Relaxed surfaces of CaO (Fm-3m)

Miller indices refer to the conventional cell with roughly a = 4.8 Å. A slab's termination, or an adsorbate's site, needn't be the most stable one. Unless it was free, the lattice is the bulk crystal's, which may come from another functional.

A (210) slab (7 Ca and 7 O atoms), relaxed in r2SCAN:
14
Lattice="4.7946 0 0 -2.3973 5.3605 0 0 0 21.4526" pbc="T T F"
Ca 0 0.228 7.558
O 2.397 0.201 7.595
O 0 2.126 8.677
Ca 2.397 2.14 8.689
Ca 0 4.295 9.496
O 2.397 4.336 9.505
Ca 0 1.072 10.726
O 2.397 1.072 10.726
O 0 3.169 11.948
Ca 2.397 3.21 11.956
O 0 0.019 12.775
Ca 2.397 0.004 12.763
Ca 0 1.916 13.894
O 2.397 1.943 13.858

A (210) slab with F added as an adsorbate (14 Ca, 1 F and 14 O atoms, net moment 1 μB), relaxed in r2SCAN with the first 16 atoms held:
29
Lattice="2.3973 5.3605 0 -7.1919 5.3605 0 0 0 21.4526" pbc="T T F"
Ca 0 0.228 6.308
O -4.795 5.562 6.345
Ca -2.397 5.589 6.308
O 0 5.562 6.345
Ca -2.397 2.14 7.439
O 0 2.126 7.427
Ca -4.795 7.501 7.439
O -2.397 7.486 7.427
Ca -4.795 4.295 8.246
Ca 0 4.295 8.246
O -2.397 4.336 8.255
O -4.795 9.697 8.255
Ca 0 1.072 9.476
O -4.795 6.433 9.476
Ca -2.397 6.433 9.476
O 0 6.433 9.476
O 0.008 3.196 10.582
Ca -2.386 3.255 10.577
Ca -4.794 8.592 10.637
O -2.392 8.524 10.656
O 0.013 0.037 11.513
Ca -4.831 5.343 11.487
O -2.42 5.371 11.499
Ca 0.033 5.212 11.692
O -2.469 1.992 12.549
O -4.754 7.299 12.53
Ca -2.523 7.26 12.619
Ca 0.143 2.032 12.719
F -0.148 4.017 13.531
